Relaxed structures from a DFT study of a vacancy of O at the 180° domain wall on (100) in polar orthorhombic (Pca21) ZrO2

They can include metastable forms and reference structures, such as a clean host or a free molecule. Learned potentials proposed many of the starting structures, and made any amorphous part.

The defect with the wall at one place (O127Zr64, charge +2), relaxed in r2SCAN+rVV10:
191
Lattice="5.0826 5.0604 0 -5.0826 5.0604 0 -0.0706 -0.079 42.0612" pbc="T T T"
Zr 0.091 4.962 0.169
Zr 0.091 10.022 0.169
O -2.787 5.823 0.611
O 2.295 5.823 0.611
O -1.24 3.435 1.268
O -1.24 8.495 1.268
O 1.3 3.622 1.373
O 1.3 8.682 1.373
O -0.454 0.784 1.969
O -0.453 5.844 1.969
Zr -2.418 4.923 2.455
Zr 2.664 4.923 2.455
Zr 0.078 2.577 2.783
Zr 0.078 7.638 2.783
O -3.088 6.668 3.271
O 1.995 6.668 3.271
O -1.166 3.957 3.872
O 3.917 3.957 3.873
O -3.71 3.94 4.016
O 1.372 3.94 4.016
O -0.579 1.585 4.566
O -0.579 6.646 4.566
Zr -2.441 2.567 5.068
Zr -2.441 7.627 5.068
Zr 0.102 4.92 5.4
Zr 0.102 9.98 5.4
O -3.124 5.911 5.939
O 1.958 5.911 5.939
O -1.161 3.543 6.481
O -1.161 8.603 6.482
O 1.381 3.543 6.654
O 1.381 8.605 6.656
O -0.586 0.846 7.198
O -0.586 5.907 7.198
Zr -2.432 4.918 7.694
Zr 2.651 4.917 7.694
Zr 0.106 2.562 8.019
Zr 0.106 7.623 8.021
O -3.131 6.622 8.586
O 1.953 6.623 8.585
O -1.157 3.927 9.108
O 3.926 3.929 9.11
O -3.695 3.933 9.294
O 1.387 3.935 9.289
O -0.585 1.565 9.833
O -0.586 6.625 9.832
Zr -2.428 2.551 10.319
Zr -2.43 7.612 10.319
Zr -4.971 4.911 10.645
Zr 0.11 4.911 10.642
O -3.128 5.909 11.229
O 1.952 5.909 11.227
O -1.151 3.543 11.737
O -1.15 8.601 11.744
O 1.391 3.528 11.922
O 1.392 8.596 11.936
O -0.588 0.839 12.467
O -0.585 5.903 12.47
Zr -2.422 4.91 12.948
Zr 2.656 4.91 12.942
Zr 0.111 2.55 13.264
Zr 0.117 7.616 13.272
O -3.137 6.6 13.872
O 1.955 6.611 13.864
O -1.15 3.905 14.365
O 3.934 3.917 14.383
O 1.392 3.928 14.549
O -3.686 3.916 14.6
O -0.583 1.548 15.111
O -0.595 6.611 15.098
Zr -2.419 2.527 15.583
Zr -2.425 7.605 15.56
Zr -4.971 4.895 15.92
Zr 0.112 4.906 15.875
O -3.142 5.925 16.53
O 1.942 5.893 16.485
O -1.148 3.552 16.986
O -1.148 8.579 17.026
O 1.396 3.506 17.172
O 1.388 8.616 17.298
O -0.619 0.827 17.742
O -0.594 5.906 17.745
Zr -2.397 4.939 18.212
Zr 2.637 4.875 18.191
Zr 0.107 2.553 18.478
Zr 0.093 7.613 18.589
O 1.908 6.57 19.087
O -3.191 6.527 19.233
O -1.194 3.857 19.607
O 3.868 3.89 19.68
O 1.349 3.877 19.808
O -3.781 3.769 20.123
O -0.585 1.556 20.311
O -0.684 6.541 20.405
Zr -2.389 2.4 20.782
Zr -2.466 7.585 20.878
Zr 0.051 4.844 21.16
Zr -5.069 4.976 21.213
O 1.947 5.812 21.669
O -3.232 5.772 21.921
O -1.445 3.573 22.294
O -1.04 8.578 22.312
O 1.322 3.417 22.421
O -0.662 0.91 23.014
O -0.321 5.671 23.083
Zr 2.529 4.963 23.542
Zr -2.363 5.034 23.631
Zr -0.021 2.664 23.819
Zr -0.094 7.515 23.998
O 2.072 6.817 24.169
O -2.164 6.868 24.306
O -3.894 4.123 24.72
O -1.329 3.757 25.039
O 3.762 3.992 25.032
O 1.215 4.14 24.994
O 0.514 1.664 25.504
O 0.188 6.825 25.842
Zr 2.458 2.662 26.206
Zr 2.309 7.647 26.156
Zr 4.994 5.009 26.444
Zr -0.142 4.909 26.559
O 3.065 5.952 26.83
O -2.107 5.866 26.882
O 1.134 8.657 27.491
O 1.142 3.535 27.565
O -1.41 3.591 27.687
O -1.391 8.691 27.678
O 0.51 0.889 28.196
O 0.567 5.918 28.235
Zr 2.42 4.943 28.814
Zr -2.689 4.958 28.79
Zr -0.132 2.6 29.139
Zr -0.131 7.657 29.123
O -1.988 6.685 29.552
O 3.087 6.675 29.566
O -3.952 3.978 30.131
O 1.147 3.99 30.163
O -1.407 3.967 30.319
O 3.683 3.961 30.319
O 0.571 1.599 30.835
O 0.55 6.673 30.841
Zr -2.672 2.6 31.425
Zr 2.418 2.601 31.431
Zr -0.126 4.955 31.756
Zr 4.957 4.955 31.757
O -1.98 5.938 32.218
O 3.105 5.94 32.216
O 1.141 3.565 32.781
O 1.14 8.631 32.773
O -1.399 3.58 32.952
O -1.398 8.642 32.953
O 0.567 0.882 33.477
O 0.57 5.943 33.476
Zr -2.663 4.944 34.053
Zr 2.42 4.944 34.054
Zr -0.124 2.591 34.382
Zr -0.125 7.649 34.382
O -1.974 6.663 34.859
O 3.107 6.663 34.86
O -3.938 3.966 35.41
O 1.145 3.968 35.413
O -1.395 3.964 35.582
O 3.687 3.963 35.582
O 0.566 1.597 36.123
O 0.565 6.658 36.123
Zr -2.66 2.589 36.675
Zr 2.423 2.589 36.675
Zr -0.117 4.941 37.008
Zr 4.966 4.942 37.008
O -1.981 5.921 37.495
O 3.102 5.921 37.495
O 1.153 3.566 38.05
O 1.153 8.627 38.049
O -1.392 3.552 38.192
O -1.392 8.613 38.193
O 0.528 0.84 38.792
O 0.528 5.9 38.792
Zr -2.636 4.93 39.294
Zr 2.447 4.93 39.294
Zr -0.141 2.585 39.622
Zr -0.141 7.646 39.621
O -2.109 6.726 40.094
O 2.974 6.726 40.094
O -3.857 3.884 40.693
O 1.226 3.885 40.693
O -1.316 4.074 40.797
O 3.766 4.074 40.797
O 0.223 1.683 41.454
O 0.222 6.744 41.454
Zr -2.649 2.545 41.907
Zr 2.434 2.545 41.907

The defect with the wall at one place (O127Zr64, charge +2), relaxed in r2SCAN+rVV10:
191
Lattice="5.0826 5.0604 0 -5.0826 5.0604 0 -0.0706 -0.079 42.0612" pbc="T T T"
Zr 0.092 4.958 0.169
Zr 0.092 10.019 0.169
O -2.789 5.821 0.609
O 2.294 5.821 0.609
O -1.239 3.434 1.265
O -1.239 8.494 1.265
O 1.302 3.619 1.371
O 1.302 8.679 1.371
O -0.453 0.782 1.966
O -0.453 5.843 1.966
Zr -2.418 4.921 2.455
Zr 2.665 4.921 2.454
Zr 0.079 2.576 2.783
Zr 0.08 7.636 2.783
O -3.087 6.667 3.27
O 1.995 6.667 3.27
O -1.164 3.956 3.871
O 3.918 3.957 3.871
O -3.709 3.939 4.016
O 1.373 3.939 4.016
O -0.578 1.585 4.565
O -0.578 6.645 4.565
Zr -2.439 2.567 5.07
Zr -2.439 7.628 5.07
Zr 0.104 4.92 5.401
Zr 0.104 9.98 5.402
O -3.124 5.912 5.939
O 1.959 5.912 5.939
O -1.16 3.544 6.481
O -1.16 8.604 6.482
O 1.382 3.545 6.656
O 1.383 8.606 6.657
O -0.585 0.848 7.198
O -0.585 5.909 7.198
Zr -2.43 4.919 7.697
Zr 2.652 4.919 7.697
Zr 0.108 2.564 8.023
Zr 0.108 7.624 8.024
O -3.129 6.624 8.588
O 1.955 6.625 8.587
O -1.154 3.93 9.109
O 3.929 3.931 9.111
O -3.693 3.936 9.296
O 1.389 3.937 9.292
O -0.584 1.567 9.834
O -0.584 6.628 9.834
Zr -2.426 2.555 10.323
Zr -2.427 7.616 10.323
Zr -4.968 4.915 10.649
Zr 0.113 4.914 10.647
O -3.126 5.913 11.233
O 1.954 5.914 11.231
O -1.148 3.547 11.74
O -1.147 8.605 11.746
O 1.394 3.532 11.927
O 1.396 8.6 11.939
O -0.584 0.844 12.471
O -0.582 5.907 12.473
Zr 2.66 4.914 12.948
Zr -2.419 4.913 12.953
Zr 0.115 2.554 13.271
Zr 0.12 7.62 13.277
O -3.133 6.604 13.877
O 1.957 6.614 13.87
O -1.146 3.911 14.37
O 3.939 3.921 14.386
O -3.682 3.921 14.601
O 1.397 3.931 14.555
O -0.579 1.552 15.115
O -0.59 6.615 15.1
Zr -2.416 2.533 15.589
Zr -2.419 7.609 15.568
Zr -4.965 4.901 15.925
Zr 0.117 4.911 15.882
O -3.135 5.928 16.535
O 1.946 5.9 16.496
O -1.143 3.555 16.994
O -1.139 8.585 17.032
O 1.403 3.514 17.182
O 1.4 8.615 17.293
O -0.609 0.836 17.747
O -0.591 5.908 17.739
Zr -2.395 4.94 18.219
Zr 2.646 4.882 18.201
Zr 0.114 2.565 18.489
Zr 0.103 7.608 18.587
O 1.922 6.564 19.111
O -3.191 6.545 19.228
O -1.176 3.877 19.619
O 3.877 3.892 19.69
O 1.36 3.896 19.834
O -3.761 3.777 20.08
O -0.59 1.553 20.312
O -0.684 6.546 20.374
Zr -2.373 2.426 20.796
Zr -2.454 7.574 20.881
Zr 0.044 4.86 21.189
Zr -5.041 4.973 21.189
O 1.865 5.941 21.778
O -3.21 5.734 21.87
O -1.388 3.558 22.32
O -0.994 8.562 22.334
O 1.357 3.517 22.423
O -0.679 0.897 22.984
O -0.523 5.865 23.039
Zr 2.595 4.932 23.552
Zr -2.341 5.099 23.678
Zr 0.045 2.599 23.864
Zr 0.011 7.575 24.025
O 1.934 6.716 24.336
O -3.06 6.822 24.327
O -3.788 4.031 24.834
O -1.202 3.926 24.972
O 3.842 3.948 24.975
O 1.305 4.033 25.049
O -0.451 1.657 25.665
O -0.577 6.657 25.705
Zr -2.466 2.569 26.178
Zr 2.547 2.613 26.225
Zr -5.003 4.932 26.493
Zr 0.101 4.876 26.544
O -2.891 5.763 26.814
O 2.322 5.781 26.863
O 1.221 8.41 27.532
O 1.217 3.364 27.634
O -1.314 3.684 27.622
O -1.309 8.722 27.622
O 0.184 0.725 28.337
O 0.269 5.802 28.335
Zr -2.705 4.931 28.794
Zr 2.422 4.935 28.825
Zr -0.118 7.638 29.121
Zr -0.134 2.58 29.16
O -2.103 6.709 29.477
O 2.972 6.73 29.519
O -3.933 3.995 30.16
O 1.156 4.004 30.189
O 3.695 3.936 30.302
O -1.395 3.95 30.299
O 0.526 1.623 30.864
O 0.507 6.697 30.869
Zr -2.679 2.6 31.427
Zr 2.411 2.6 31.424
Zr -0.125 4.947 31.752
Zr 4.955 4.941 31.757
O -2.005 5.919 32.187
O 3.083 5.919 32.188
O 1.143 3.552 32.788
O 1.139 8.62 32.785
O -1.399 3.574 32.941
O -1.398 8.633 32.942
O 0.553 0.866 33.479
O 0.558 5.928 33.479
Zr -2.665 4.938 34.047
Zr 2.418 4.936 34.049
Zr -0.124 2.585 34.379
Zr -0.124 7.644 34.381
O -1.982 6.661 34.845
O 3.099 6.661 34.846
O -3.936 3.964 35.41
O 1.147 3.965 35.413
O -1.394 3.959 35.574
O 3.689 3.958 35.575
O 0.561 1.595 36.12
O 0.561 6.656 36.121
Zr -2.659 2.585 36.67
Zr 2.423 2.585 36.671
Zr -0.116 4.936 37.006
Zr 4.967 4.936 37.005
O -1.984 5.915 37.487
O 3.099 5.915 37.487
O 1.154 3.56 38.047
O 1.154 8.62 38.047
O -1.39 3.547 38.187
O -1.39 8.608 38.187
O 0.526 0.834 38.788
O 0.527 5.894 38.789
Zr -2.635 4.925 39.291
Zr 2.447 4.926 39.291
Zr -0.14 2.581 39.62
Zr -0.14 7.642 39.619
O -2.11 6.723 40.089
O 2.973 6.723 40.089
O -3.856 3.881 40.69
O 1.227 3.881 40.691
O -1.315 4.071 40.792
O 3.768 4.071 40.793
O 0.22 1.68 41.45
O 0.219 6.741 41.451
Zr -2.647 2.542 41.906
Zr 2.436 2.542 41.906

The defect with the wall at one place (O127Zr64, charge +2), relaxed in r2SCAN+rVV10:
191
Lattice="5.0826 5.0604 0 -5.0826 5.0604 0 -0.0706 -0.079 42.0612" pbc="T T T"
Zr 0.095 4.953 0.168
Zr 0.095 10.014 0.168
O -2.785 5.816 0.607
O 2.298 5.817 0.607
O -1.234 3.43 1.264
O -1.235 8.49 1.264
O 1.306 3.614 1.37
O 1.306 8.675 1.37
O -0.449 0.778 1.965
O -0.449 5.839 1.965
Zr -2.414 4.917 2.454
Zr 2.669 4.917 2.454
Zr 0.084 2.571 2.782
Zr 0.084 7.632 2.783
O -3.083 6.663 3.268
O 2 6.663 3.268
O -1.16 3.952 3.869
O 3.923 3.952 3.87
O -3.704 3.935 4.015
O 1.378 3.935 4.014
O -0.573 1.58 4.564
O -0.573 6.641 4.564
Zr -2.434 2.563 5.069
Zr -2.434 7.624 5.069
Zr 0.109 4.916 5.401
Zr 0.109 9.976 5.401
O -3.118 5.908 5.938
O 1.964 5.908 5.938
O -1.154 3.54 6.48
O -1.154 8.6 6.481
O 1.388 3.541 6.655
O 1.388 8.602 6.656
O -0.579 0.844 7.197
O -0.579 5.905 7.197
Zr -2.424 4.915 7.696
Zr 2.658 4.915 7.696
Zr 0.114 2.56 8.022
Zr 0.114 7.62 8.023
O -3.123 6.62 8.587
O 1.961 6.621 8.586
O -1.148 3.926 9.108
O 3.934 3.927 9.11
O -3.687 3.932 9.296
O 1.395 3.933 9.292
O -0.578 1.563 9.834
O -0.578 6.624 9.833
Zr -2.42 2.552 10.323
Zr -2.422 7.612 10.323
Zr -4.963 4.911 10.649
Zr 0.119 4.91 10.647
O -3.12 5.91 11.232
O 1.96 5.91 11.23
O -1.143 3.543 11.74
O -1.142 8.602 11.745
O 1.4 3.529 11.928
O 1.401 8.596 11.939
O -0.579 0.841 12.47
O -0.577 5.905 12.472
Zr 2.665 4.912 12.948
Zr -2.414 4.911 12.953
Zr 0.12 2.551 13.271
Zr 0.125 7.617 13.277
O -3.128 6.601 13.878
O 1.961 6.611 13.87
O -1.141 3.908 14.371
O -1.139 8.979 14.386
O -3.678 3.919 14.602
O 1.402 3.929 14.557
O -0.576 1.55 15.114
O -0.586 6.613 15.1
Zr -2.412 2.531 15.589
Zr -2.415 7.607 15.569
Zr -4.962 4.9 15.926
Zr 0.12 4.91 15.883
O -3.134 5.929 16.539
O 1.948 5.9 16.498
O -1.14 3.554 16.996
O -1.136 8.584 17.032
O 1.406 3.514 17.186
O 1.403 8.615 17.294
O -0.607 0.836 17.746
O -0.591 5.908 17.737
Zr -2.393 4.939 18.221
Zr 2.649 4.883 18.204
Zr 0.114 2.564 18.49
Zr 0.105 7.606 18.588
O 1.921 6.562 19.116
O -3.198 6.538 19.238
O -1.174 3.876 19.622
O 3.88 3.893 19.691
O 1.362 3.894 19.84
O -3.756 3.778 20.082
O -0.595 1.554 20.306
O -0.691 6.542 20.362
Zr -2.373 2.426 20.804
Zr -2.453 7.575 20.882
Zr 0.038 4.861 21.187
Zr -5.034 4.98 21.186
O 1.844 5.951 21.782
O -3.215 5.742 21.89
O -1.399 3.568 22.33
O -0.982 8.563 22.332
O 1.353 3.52 22.437
O -0.708 0.91 22.958
O -0.548 5.895 23.006
Zr 2.58 4.945 23.554
Zr -2.322 5.133 23.703
Zr 0.018 2.597 23.874
Zr 0.009 7.595 24.015
O 1.892 6.697 24.354
O -3.172 6.782 24.378
O -3.767 4.002 24.901
O -1.195 3.947 24.982
O 3.844 3.969 24.967
O 1.303 4.022 25.073
O -0.613 1.605 25.622
O -0.727 6.604 25.597
Zr -2.478 2.594 26.193
Zr 2.539 2.654 26.232
Zr -5.027 4.958 26.525
Zr 0.058 4.921 26.568
O -3.128 5.889 26.938
O 1.961 5.901 26.965
O -1.229 3.573 27.575
O -1.228 8.646 27.564
O 1.307 8.594 27.619
O 1.297 3.554 27.696
O -0.492 0.823 28.313
O -0.51 5.903 28.318
Zr -2.503 4.962 28.816
Zr 2.596 4.963 28.837
Zr 0.095 7.683 29.143
Zr 0.072 2.609 29.168
O -2.856 6.811 29.492
O 2.265 6.824 29.491
O -1.312 3.871 30.245
O 3.776 3.852 30.242
O -3.855 4.176 30.232
O 1.231 4.175 30.252
O 0.201 1.742 30.992
O 0.226 6.803 30.973
Zr -2.677 2.603 31.443
Zr 2.399 2.603 31.441
Zr 4.962 4.943 31.77
Zr -0.118 4.953 31.766
O -2.11 5.871 32.14
O 2.971 5.865 32.139
O 1.157 3.522 32.822
O 1.157 8.585 32.817
O -1.385 3.583 32.933
O -1.385 8.641 32.931
O 0.514 0.828 33.511
O 0.516 5.892 33.51
Zr -2.669 4.926 34.05
Zr 2.412 4.924 34.051
Zr -0.123 2.581 34.383
Zr -0.122 7.641 34.384
O -2.002 6.667 34.826
O 3.079 6.667 34.824
O -3.934 3.962 35.425
O 1.148 3.963 35.426
O -1.392 3.952 35.571
O 3.69 3.952 35.571
O 0.551 1.597 36.128
O 0.55 6.657 36.128
Zr -2.66 2.58 36.67
Zr 2.422 2.58 36.671
Zr -0.115 4.929 37.008
Zr -0.114 9.99 37.007
O -1.989 5.906 37.48
O 3.094 5.906 37.48
O 1.157 3.552 38.052
O 1.157 8.612 38.051
O -1.389 3.541 38.185
O -1.389 8.602 38.185
O 0.524 0.826 38.79
O 0.525 5.886 38.79
Zr -2.634 4.92 39.29
Zr 2.449 4.92 39.29
Zr -0.137 2.576 39.62
Zr -0.137 7.636 39.62
O -2.11 6.718 40.086
O 2.973 6.718 40.086
O -3.852 3.877 40.691
O 1.23 3.877 40.691
O -1.312 4.066 40.791
O 3.771 4.066 40.791
O 0.221 1.676 41.45
O 0.221 6.736 41.45
Zr -2.643 2.537 41.905
Zr 2.44 2.537 41.905
